Relaxed structures from a DFT study of Se on As's site in GaAlAs2 (P-4m2)

They can include metastable forms and reference structures, such as a clean host or a free molecule. Learned potentials proposed many of the starting structures, and made any amorphous part.

A periodic cell (Al12As23Ga12Se, charge +1), relaxed in r2SCAN:
48
Lattice="-4.0142 -8.0284 -5.6691 4.0142 -8.0284 5.6691 -8.0284 4.0142 5.6691" pbc="T T T"
Al -6.059 -6.021 -2.797
As -2.023 -12.05 -1.428
As -6.005 -8.034 -1.427
As -2.021 -8.041 -1.422
As -6.006 -4.008 -1.424
As -2.019 -4.004 -1.425
Ga -4.027 -12.029 0.002
Ga -4.015 -8.026 0.018
Ga -8.015 -4.032 0.007
Ga -4.013 -4.02 0.016
Se 0.003 -14.053 1.415
As -4.011 -10.035 1.426
As 0.004 -10.019 1.44
As -8.02 -6.033 1.419
As -4.01 -6.024 1.43
As 0 -6.024 1.423
As -8.035 -2.011 1.405
As -4.027 -2.014 1.427
As -0.006 -2.025 1.437
Al -6.027 -10.034 2.821
Al -2.013 -10.03 2.841
Al -10.021 -6.023 2.828
Al -6.019 -6.019 2.836
Al -2.003 -6.02 2.838
Al -6.034 -2.011 2.839
Al -2.024 -2.011 2.837
Al -9.987 -2.01 2.875
As -5.998 -12.033 4.239
As -6 -8.038 4.242
As -2.004 -8.026 4.244
As 1.985 -8.016 4.24
As -6.019 -4.018 4.242
As -2.008 -4.014 4.241
As -6.022 0 4.236
Ga -8.023 -7.922 5.599
Ga -8.026 3.906 5.593
Ga -4.001 -8.018 5.675
Ga -0.013 -8.041 5.681
Ga -8.023 -4.003 5.657
Ga -4.012 -4.014 5.662
Ga -8.022 -0.014 5.661
Ga -4.015 0.005 5.653
As -3.996 -6.014 7.088
As 0.015 -6.017 7.076
As -4.007 -2.002 7.071
Al -5.996 -6.017 8.499
Al -1.992 -6.023 8.504
Al -6.006 -2.004 8.483

A periodic cell (Al12As23Ga12Se, charge -1), relaxed in r2SCAN:
48
Lattice="-4.0142 -8.0284 -5.6691 4.0142 -8.0284 5.6691 -8.0284 4.0142 5.6691" pbc="T T T"
Al -2.017 -10.045 -2.85
Al -6.031 -5.986 -2.828
Al -2.021 -5.999 -2.812
As -2.011 -12.04 -1.426
As -6.01 -8.012 -1.441
As -1.998 -8.03 -1.444
As -5.992 -3.991 -1.418
As -2.001 -4.028 -1.404
Ga -0.014 -11.997 0.002
Ga 0.005 -8.085 0.016
Ga -3.999 -8.018 -0.019
Ga 0.001 -4.096 0.049
Ga -8.008 -3.972 -0.003
Ga -3.994 -3.998 0.012
Se -0.006 -14.053 1.438
As -3.978 -10.013 1.399
As -0.005 -6.1 1.437
As -8.031 -6.002 1.401
As -4.017 -6.019 1.426
As -8.046 -1.972 1.432
As -4.024 -1.99 1.431
As 0.069 -10.065 1.471
As -0.011 -2.077 1.451
Al -5.989 -9.999 2.809
Al -1.974 -10.023 2.829
Al -6.037 -5.997 2.833
Al -2.009 -6.031 2.847
Al 2.007 -6.027 2.837
Al -6.031 -1.974 2.847
Al -1.998 -2.003 2.828
As -6.037 -8.008 4.234
As -6.035 -3.993 4.234
As -2.006 -4.005 4.232
As -5.954 -11.913 4.254
As -2.027 -8.032 4.255
As 1.94 -7.946 4.286
As -6.023 0.013 4.261
Ga -8.012 2.841 4.812
Ga -4.012 -4.005 5.638
Ga -4.03 -8.003 5.656
Ga -0.028 -7.993 5.691
Ga -0.005 -4.022 5.678
Ga -4.01 0.004 5.66
As -3.996 -5.987 7.044
As -0.038 -6.009 7.134
As -4.003 -2.003 7.085
Al -5.903 -5.966 8.599
Al -2.08 -5.943 8.592

A periodic cell (Al12As23Ga12Se, atomic moments summing to 0.4 μB), relaxed in r2SCAN:
48
Lattice="-4.0142 -8.0284 -5.6691 4.0142 -8.0284 5.6691 -8.0284 4.0142 5.6691" pbc="T T T"
Al -6.059 -6.019 -2.794
As -2.008 -12.045 -1.431
As -5.998 -8.036 -1.424
As -2.014 -8.038 -1.427
As -5.999 -4.006 -1.422
As -2.01 -4.004 -1.428
Ga -4.011 -12.031 0.007
Ga -4.004 -8.029 0.026
Ga -8.014 -4.026 0.001
Ga -4.002 -4.016 0.022
Se -0.009 -14.05 1.41
As -4.013 -10.037 1.43
As 0.008 -9.995 1.428
As -8.028 -6.029 1.402
As -4.021 -6.023 1.43
As -0.011 -6.024 1.417
As -8.049 -2.005 1.399
As -4.023 -2.012 1.426
As -0.002 -2.048 1.426
Al -6.035 -10.037 2.823
Al -2.002 -10.029 2.837
Al -10.024 -6.026 2.826
Al -6.034 -6.023 2.836
Al -2.01 -6.021 2.84
Al -6.039 -2.008 2.834
Al -2.011 -2.014 2.835
Al -10.009 -2.007 2.869
As -6.006 -12.039 4.236
As -6.01 -8.035 4.236
As -1.996 -8.028 4.246
As 2.004 -8.023 4.238
As -6.022 -4.016 4.236
As -2 -4.015 4.245
As -6.023 0.001 4.233
Ga -8.02 -7.905 5.635
Ga -8.021 3.889 5.63
Ga -4.003 -8.019 5.668
Ga 0.006 -8.042 5.682
Ga -8.02 -3.994 5.669
Ga -4.011 -4.017 5.661
Ga -8.021 -0.022 5.672
Ga -4.011 0.002 5.653
As -4.002 -6.018 7.075
As 0.01 -6.019 7.077
As -4.019 -2.008 7.066
Al -5.999 -6.013 8.496
Al -2.001 -6.019 8.502
Al -6.02 -2.006 8.488

A periodic cell (Al12As23Ga12Se, charge -1), relaxed in r2SCAN:
48
Lattice="-4.0142 -8.0284 -5.6691 4.0142 -8.0284 5.6691 -8.0284 4.0142 5.6691" pbc="T T T"
Al -2.024 -10.071 -2.757
Al -6.16 -6.105 -2.769
As -2.037 -7.922 -1.515
As -6.077 -8.085 -1.368
As -6.024 -4.046 -1.447
As -2.063 -3.977 -1.401
As -1.855 -12.027 -1.319
Ga -3.941 -12.038 -0.083
Ga -0.053 -0.2 -0.06
Ga -3.998 -8.033 -0.015
Ga -0.066 -7.992 -0.043
Ga -8.038 -4.06 -0.015
Ga -4.034 -4.036 0.032
Ga -0.046 -4.037 0.011
As -4.029 -10.056 1.399
As -0.041 -9.95 1.403
As -8.069 -6.038 1.425
As -4.038 -6.038 1.428
As -0.009 -6.024 1.41
As -8.028 -2.035 1.367
As -4.048 -2.014 1.425
Se -0.185 -14.326 1.486
As -0.02 -2.068 1.462
Al -10.093 -1.832 2.689
Al -2.015 -10.051 2.807
Al -6.033 -10.037 2.81
Al 1.939 -9.995 2.829
Al -6.049 -6.032 2.824
Al -2.013 -6.023 2.816
Al -6.056 -2.021 2.831
Al -2.05 -2.036 2.847
Al 1.974 -5.922 2.887
As -6.05 -12.052 4.238
As -5.971 -8.036 4.18
As -1.956 -8.04 4.209
As 1.984 -8 4.237
As -6.055 -4.023 4.234
As -6.064 -0.01 4.239
As -2.023 -4.039 4.252
Ga -3.952 -8.053 5.589
Ga 0.002 -8.039 5.679
Ga -4.043 -4.031 5.668
Ga -4.069 -0.04 5.709
Ga -6.898 -8.046 6.49
As -4.065 -6.045 7.067
As -0.053 -6.018 7.069
As -4.058 -2.045 7.111
Al -2.059 -6.035 8.485

A periodic cell (Al24As47Ga24Se, charge +1), relaxed in r2SCAN:
96
Lattice="8.0284 0 -11.3381 4.0142 12.0426 -5.6691 8.0284 4.0142 11.3381" pbc="T T T"
As 10.033 8.026 -12.759
As 10.046 12.039 -12.756
As 14.036 12.036 -12.758
Ga 12.042 8.034 -11.34
Ga 12.043 12.043 -11.318
Se 8.029 2.005 -9.923
As 8.028 6.036 -9.898
As 12.048 6.029 -9.915
As 8.025 10.038 -9.914
As 12.043 10.032 -9.911
As 16.059 14.048 -9.914
Al 10.078 2.007 -8.461
Al 10.05 6.03 -8.501
Al 10.035 10.036 -8.503
Al 14.051 10.038 -8.501
Al 14.053 14.049 -8.499
As 6.033 4.02 -7.087
As 10.023 4.022 -7.09
As 6.02 8.031 -7.091
As 10.036 8.032 -7.089
As 14.05 8.03 -7.091
As 10.038 12.042 -7.091
As 14.047 12.044 -7.088
As 6.042 12.051 -7.092
Ga 12.044 4.009 -5.668
Ga 8.029 8.023 -5.671
Ga 12.045 8.027 -5.669
Ga 8.046 12.029 -5.659
Ga 12.043 12.043 -5.664
Ga 16.052 12.039 -5.671
Ga 8.029 4.014 -5.649
As 4.012 2.007 -4.253
As 8.025 2.007 -4.237
As 4.015 6.018 -4.247
As 8.031 6.024 -4.24
As 12.041 6.018 -4.249
As 4.011 10.017 -4.226
As 8.033 10.026 -4.244
As 12.045 10.032 -4.245
As 16.057 10.037 -4.245
As 12.036 14.048 -4.243
As 16.051 14.043 -4.244
Al 6.014 2.007 -2.831
Al 6.021 6.022 -2.834
Al 10.039 6.021 -2.829
Al 14.054 6.02 -2.849
Al 6.033 10.028 -2.831
Al 10.041 10.037 -2.831
Al 14.051 10.041 -2.836
Al 18.048 14.046 -2.829
Al 14.043 14.052 -2.832
As 2.03 4.009 -1.422
As 6.026 4.016 -1.423
As 10.03 4.013 -1.42
As 14.031 4.024 -1.419
As 6.022 8.027 -1.419
As 10.032 8.03 -1.421
As 14.034 8.02 -1.422
As 10.033 12.046 -1.421
As 14.047 12.043 -1.422
Ga 16.061 8.147 -0.075
Ga 4.035 4.025 0.01
Ga 8.027 4.014 0.008
Ga 12.024 4.005 0.01
Ga 8.027 8.027 0.005
Ga 12.028 8.04 0.005
Ga 8.03 12.044 0.001
Ga 12.039 12.042 -0.002
Ga 16.051 12.055 -0.006
As 4.001 2.006 1.414
As 8.034 6.022 1.427
As 12.057 6.023 1.415
As 8.026 10.037 1.421
As 12.038 10.04 1.425
As 12.04 14.05 1.419
Al 6.015 2.008 2.837
Al 6.028 6.023 2.838
Al 10.043 6.023 2.836
Al 10.03 10.035 2.836
Al 14.038 10.04 2.838
Al 10.038 14.047 2.834
Al 14.044 14.046 2.83
Al 14.009 6.022 2.877
As 6.018 4.013 4.247
As 10.037 4.018 4.246
As 10.033 8.028 4.248
As 10.032 12.043 4.246
Ga 12.045 15.933 5.594
Ga 8.027 4.013 5.663
Ga 12.037 4.013 5.668
Ga 8.024 8.034 5.668
Ga 12.036 8.029 5.665
Ga 12.038 12.03 5.661
As 8.03 6.021 7.084
Al 10.032 6.023 8.49
Al 10.035 10.04 8.499

A periodic cell (Al24As47Ga24Se, charge -1), relaxed in r2SCAN:
96
Lattice="8.0284 0 -11.3381 4.0142 12.0426 -5.6691 8.0284 4.0142 11.3381" pbc="T T T"
Al 10.048 10.03 -14.186
Al 10.037 6.008 -14.149
As 10.031 8.031 -12.762
As 10.043 12.04 -12.769
As 14.031 12.043 -12.776
Ga 8.026 4.055 -11.321
Ga 8.041 8.031 -11.327
Ga 12.044 8.035 -11.349
Ga 8.036 12.01 -11.326
Ga 12.039 12.042 -11.335
Se 8.031 1.964 -9.933
As 8.029 6.03 -9.888
As 12.051 6.029 -9.916
As 7.994 10.013 -9.895
As 12.046 10.034 -9.912
As 16.105 14.028 -9.885
Al 6.056 2.024 -8.485
Al 10.006 2.03 -8.487
Al 6.019 6.036 -8.484
Al 10.049 6.027 -8.491
Al 10.021 10.041 -8.518
Al 14.061 10.04 -8.504
Al 14.076 14.047 -8.506
As 6.037 4.023 -7.083
As 10.045 4.024 -7.069
As 6.015 8.025 -7.067
As 10.032 8.041 -7.095
As 14.06 8.035 -7.085
As 10.08 12.034 -7.078
As 14.075 12.043 -7.084
As 6.119 12.111 -7.078
Ga 4.026 3.972 -5.67
Ga 8.024 8.022 -5.672
Ga 12.037 8.027 -5.68
Ga 12.078 12.032 -5.659
Ga 16.082 12.03 -5.665
Ga 8.071 12.061 -5.668
Ga 8.037 4.022 -5.646
Ga 12.057 3.99 -5.638
Ga 4.018 7.969 -5.601
As 4.026 1.985 -4.254
As 12.041 6.032 -4.257
As 8.033 10.037 -4.255
As 16.059 14.053 -4.254
As 8.039 2.006 -4.236
As 4.015 5.941 -4.217
As 8.034 6.027 -4.223
As 4.019 9.998 -4.212
As 12.056 10.023 -4.236
As 16.067 10.025 -4.234
As 12.034 14.037 -4.227
Al 2.028 2.003 -2.835
Al 6.025 1.995 -2.826
Al 6.021 6.001 -2.815
Al 10.048 6.017 -2.819
Al 14.037 6.027 -2.835
Al 6.017 10.024 -2.846
Al 10.033 10.025 -2.84
Al 14.067 10.033 -2.821
Al 14.059 14.044 -2.835
As 1.995 4.001 -1.399
As 6.012 3.998 -1.401
As 10.007 4.007 -1.411
As 13.955 4.09 -1.411
As 6.035 8.023 -1.418
As 10.048 8.028 -1.408
As 14.057 8.028 -1.404
As 10.024 12.028 -1.428
As 14.067 12.038 -1.422
Ga 4.005 4.008 0.017
Ga 8.015 3.995 0.014
Ga 12.008 4.035 0.008
Ga 8.034 8.012 0.01
Ga 12.051 8.042 0.022
Ga 8.013 12.061 -0.007
Ga 12.044 12.056 -0.025
As 3.995 2.011 1.448
As 8.047 6.008 1.439
As 12.073 6.035 1.444
As 8.031 10.037 1.408
As 12.04 10.057 1.429
As 12.047 14.052 1.38
Al 6.029 6.028 2.839
Al 10.063 6.022 2.85
Al 10.027 10.047 2.845
Al 6.007 2.009 2.856
Al 10.122 14.09 2.91
Al 13.981 14.091 2.899
As 10.053 4.011 4.244
As 6.021 4.026 4.252
As 10.042 8.03 4.25
As 10.054 12.032 4.271
Ga 12.043 14.926 4.822
Ga 8.039 4.011 5.653
Ga 8.04 8.02 5.682
As 8.033 6.012 7.1

A periodic cell (Al12As23Ga12Se, charge +1), relaxed in HSE06:
48
Lattice="-4.0142 -8.0284 -5.6691 4.0142 -8.0284 5.6691 -8.0284 4.0142 5.6691" pbc="T T T"
Al -6.059 -6.021 -2.797
As -2.023 -12.05 -1.428
As -6.005 -8.034 -1.427
As -2.021 -8.041 -1.422
As -6.006 -4.008 -1.424
As -2.019 -4.004 -1.425
Ga -4.027 -12.029 0.002
Ga -4.015 -8.026 0.018
Ga -8.015 -4.032 0.007
Ga -4.013 -4.02 0.016
Se 0.003 -14.053 1.415
As -4.011 -10.035 1.426
As 0.004 -10.019 1.44
As -8.02 -6.033 1.419
As -4.01 -6.024 1.43
As 0 -6.024 1.423
As -8.035 -2.011 1.405
As -4.027 -2.014 1.427
As -0.006 -2.025 1.437
Al -6.027 -10.034 2.821
Al -2.013 -10.03 2.841
Al -10.021 -6.023 2.828
Al -6.019 -6.019 2.836
Al -2.003 -6.02 2.838
Al -6.034 -2.011 2.839
Al -2.024 -2.011 2.837
Al -9.987 -2.01 2.875
As -5.998 -12.033 4.239
As -6 -8.038 4.242
As -2.004 -8.026 4.244
As 1.985 -8.016 4.24
As -6.019 -4.018 4.242
As -2.008 -4.014 4.241
As -6.022 0 4.236
Ga -8.023 -7.922 5.599
Ga -8.026 3.906 5.593
Ga -4.001 -8.018 5.675
Ga -0.013 -8.041 5.681
Ga -8.023 -4.003 5.657
Ga -4.012 -4.014 5.662
Ga -8.022 -0.014 5.661
Ga -4.015 0.005 5.653
As -3.996 -6.014 7.088
As 0.015 -6.017 7.076
As -4.007 -2.002 7.071
Al -5.996 -6.017 8.499
Al -1.992 -6.023 8.504
Al -6.006 -2.004 8.483

A periodic cell (Al12As23Ga12Se, net moment 1 μB), relaxed in HSE06:
48
Lattice="-4.0142 -8.0284 -5.6691 4.0142 -8.0284 5.6691 -8.0284 4.0142 5.6691" pbc="T T T"
Al -6.059 -6.019 -2.794
As -2.008 -12.045 -1.431
As -5.998 -8.036 -1.424
As -2.014 -8.038 -1.427
As -5.999 -4.006 -1.422
As -2.01 -4.004 -1.428
Ga -4.011 -12.031 0.007
Ga -4.004 -8.029 0.026
Ga -8.014 -4.026 0.001
Ga -4.002 -4.016 0.022
Se -0.009 -14.05 1.41
As -4.013 -10.037 1.43
As 0.008 -9.995 1.428
As -8.028 -6.029 1.402
As -4.021 -6.023 1.43
As -0.011 -6.024 1.417
As -8.049 -2.005 1.399
As -4.023 -2.012 1.426
As -0.002 -2.048 1.426
Al -6.035 -10.037 2.823
Al -2.002 -10.029 2.837
Al -10.024 -6.026 2.826
Al -6.034 -6.023 2.836
Al -2.01 -6.021 2.84
Al -6.039 -2.008 2.834
Al -2.011 -2.014 2.835
Al -10.009 -2.007 2.869
As -6.006 -12.039 4.236
As -6.01 -8.035 4.236
As -1.996 -8.028 4.246
As 2.004 -8.023 4.238
As -6.022 -4.016 4.236
As -2 -4.015 4.245
As -6.023 0.001 4.233
Ga -8.02 -7.905 5.635
Ga -8.021 3.889 5.63
Ga -4.003 -8.019 5.668
Ga 0.006 -8.042 5.682
Ga -8.02 -3.994 5.669
Ga -4.011 -4.017 5.661
Ga -8.021 -0.022 5.672
Ga -4.011 0.002 5.653
As -4.002 -6.018 7.075
As 0.01 -6.019 7.077
As -4.019 -2.008 7.066
Al -5.999 -6.013 8.496
Al -2.001 -6.019 8.502
Al -6.02 -2.006 8.488

A periodic cell (Al12As23Ga12Se, charge -1), relaxed in HSE06:
48
Lattice="-4.0142 -8.0284 -5.6691 4.0142 -8.0284 5.6691 -8.0284 4.0142 5.6691" pbc="T T T"
Al -2.014 -10.046 -2.838
Al -6.018 -5.981 -2.834
Al -2.042 -5.988 -2.823
As -2.001 -8.017 -1.453
As -2.005 -12.047 -1.419
As -6.005 -8.005 -1.443
As -5.997 -3.99 -1.415
As -1.992 -4.024 -1.402
Ga -0.013 -12.006 0.016
Ga -0.001 -8.08 0.013
Ga -3.995 -8.012 -0.018
Ga -8.011 -3.975 0.003
Ga -3.992 -4.003 0.009
Ga 0.002 -4.087 0.055
Se -0.011 -14.087 1.411
As -3.978 -10.012 1.398
As -0.007 -6.098 1.437
As -8.032 -6.007 1.407
As -4.017 -6.018 1.429
As -8.056 -1.97 1.432
As -4.023 -1.992 1.426
As 0.072 -10.06 1.467
As -0.008 -2.071 1.464
Al -5.993 -9.999 2.803
Al -1.972 -10.025 2.825
Al -6.036 -6.006 2.837
Al 2.007 -6.024 2.833
Al -6.033 -1.976 2.841
Al -2.002 -2.002 2.833
Al -2.009 -6.032 2.85
As -6.045 -8.019 4.24
As -6.038 -3.995 4.23
As -2.005 -4.006 4.235
As -5.955 -11.909 4.253
As -2.026 -8.036 4.255
As 1.943 -7.942 4.282
As -6.029 0.012 4.258
Ga -8.012 2.856 4.827
Ga -4.016 -4.011 5.635
Ga -4.032 -8.001 5.653
Ga -0.024 -7.989 5.691
Ga -0.002 -4.023 5.681
Ga -4.011 0.005 5.654
As -3.99 -5.991 7.049
As -0.029 -6.009 7.136
As -4.006 -2.005 7.077
Al -5.899 -5.964 8.6
Al -2.075 -5.942 8.596

A periodic cell (Al12As23Ga12Se, charge +1), relaxed in DD-RSH-CAM:
48
Lattice="-4.0142 -8.0284 -5.6691 4.0142 -8.0284 5.6691 -8.0284 4.0142 5.6691" pbc="T T T"
Al -6.057 -6.021 -2.798
As -2.025 -12.05 -1.436
As -6.007 -8.035 -1.435
As -2.019 -8.042 -1.429
As -6.004 -4.009 -1.431
As -2.021 -4.005 -1.433
Ga -4.026 -12.032 0.006
Ga -4.016 -8.023 0.015
Ga -8.016 -4.029 0.004
Ga -4.013 -4.022 0.019
Se 0.003 -14.05 1.418
As -4.011 -10.032 1.43
As 0.004 -10.021 1.45
As -8.02 -6.03 1.423
As -4.01 -6.026 1.44
As 0.001 -6.021 1.427
As -8.035 -2.013 1.415
As -4.027 -2.011 1.431
As -0.006 -2.027 1.447
Al -6.025 -10.033 2.82
Al -2.015 -10.031 2.841
Al -10.02 -6.023 2.827
Al -6.02 -6.02 2.836
Al -2.001 -6.02 2.838
Al -6.032 -2.011 2.839
Al -2.026 -2.011 2.837
Al -9.989 -2.011 2.875
As -6.001 -12.034 4.231
As -5.998 -8.038 4.235
As -2.006 -8.027 4.236
As 1.987 -8.017 4.234
As -6.021 -4.018 4.234
As -2.005 -4.015 4.234
As -6.019 0 4.229
Ga -8.024 -7.919 5.597
Ga -8.025 3.904 5.597
Ga -4 -8.02 5.679
Ga -0.014 -8.038 5.679
Ga -8.023 -4.005 5.661
Ga -4.013 -4.011 5.66
Ga -8.023 -0.011 5.658
Ga -4.014 0.003 5.657
As -3.996 -6.011 7.092
As 0.015 -6.019 7.087
As -4.006 -2.004 7.081
Al -5.995 -6.017 8.499
Al -1.994 -6.024 8.504
Al -6.007 -2.004 8.483

A periodic cell (Al12As23Ga12Se, net moment 1 μB), relaxed in DD-RSH-CAM:
48
Lattice="-4.0142 -8.0284 -5.6691 4.0142 -8.0284 5.6691 -8.0284 4.0142 5.6691" pbc="T T T"
Al -6.058 -6.02 -2.794
Al -1.983 -6.022 -2.8
As -2.01 -12.045 -1.439
As -6.001 -8.037 -1.432
As -2.012 -8.039 -1.433
As -5.997 -4.007 -1.429
As -2.013 -4.005 -1.436
Ga -4.01 -12.033 0.011
Ga -4.005 -8.026 0.023
Ga -8.015 -4.023 -0.002
Ga -4.001 -4.018 0.026
Se -0.009 -14.047 1.414
As -4.013 -10.034 1.434
As 0.008 -9.997 1.438
As -8.028 -6.027 1.406
As -4.021 -6.025 1.44
As -0.011 -6.021 1.42
As -0.001 -2.05 1.436
As -8.048 -2.007 1.41
As -4.023 -2.009 1.43
Al -6.033 -10.037 2.823
Al -2.003 -10.03 2.837
Al -10.022 -6.026 2.826
Al -6.036 -6.024 2.836
Al -2.008 -6.021 2.84
Al -6.037 -2.008 2.833
Al -2.013 -2.015 2.835
As -6.009 -12.04 4.228
As -6.008 -8.035 4.229
As -1.998 -8.028 4.238
As 2.006 -8.023 4.231
As -6.025 -4.016 4.228
As -1.997 -4.016 4.238
As -6.021 0 4.226
Ga -8.021 -7.902 5.632
Ga -8.02 3.887 5.634
Ga -4.003 -8.021 5.672
Ga 0.005 -8.039 5.679
Ga -8.02 -3.997 5.673
Ga -4.011 -4.014 5.659
Ga -8.021 -0.019 5.669
Ga -4.01 0 5.657
As -4.002 -6.015 7.079
As 0.01 -6.021 7.087
As -4.019 -2.01 7.076
Al -5.998 -6.013 8.496
Al -2.003 -6.02 8.502
Al -6.022 -2.007 8.488

A periodic cell (Al12As23Ga12Se, charge -1), relaxed in DD-RSH-CAM:
48
Lattice="-4.0142 -8.0284 -5.6691 4.0142 -8.0284 5.6691 -8.0284 4.0142 5.6691" pbc="T T T"
Al -2.012 -10.045 -2.834
Al -6.012 -5.985 -2.84
Al -2.048 -5.99 -2.829
As -2.001 -8.014 -1.458
As -2.003 -12.048 -1.423
As -6.005 -8.003 -1.447
As -5.997 -3.993 -1.424
As -1.994 -4.024 -1.413
Ga -0.012 -12.02 0.02
Ga -0.001 -8.083 0.013
Ga -3.995 -8.013 -0.019
Ga -8.012 -3.979 0.003
Ga -3.993 -4.004 0.008
Ga 0.001 -4.08 0.054
Se -0.011 -14.107 1.405
As -3.977 -10.013 1.402
As -0.008 -6.097 1.44
As -8.034 -6.009 1.413
As -4.018 -6.018 1.436
As -8.059 -1.971 1.436
As -4.024 -1.994 1.432
As 0.072 -10.067 1.471
As -0.009 -2.063 1.476
Al -5.994 -9.994 2.8
Al -1.971 -10.025 2.825
Al -6.037 -6.006 2.839
Al -6.035 -1.975 2.841
Al -2.005 -2.001 2.837
Al -2.009 -6.031 2.851
As -5.96 -11.903 4.249
As -6.044 -8.018 4.236
As -6.038 -3.995 4.224
As -2.006 -4.006 4.231
As -2.022 -8.036 4.251
As 1.949 -7.937 4.279
As -6.032 0.015 4.251
Ga -8.01 2.865 4.839
Ga -4.017 -4.013 5.635
Ga -4.029 -7.999 5.655
Ga -0.02 -7.991 5.694
Ga -0.002 -4.024 5.679
Ga -4.013 0.007 5.651
As -3.989 -5.989 7.061
As -0.026 -6.009 7.14
As -4.005 -2.004 7.079
Al -6.02 -2.006 8.499
Al -5.904 -5.962 8.6
Al -2.069 -5.939 8.595
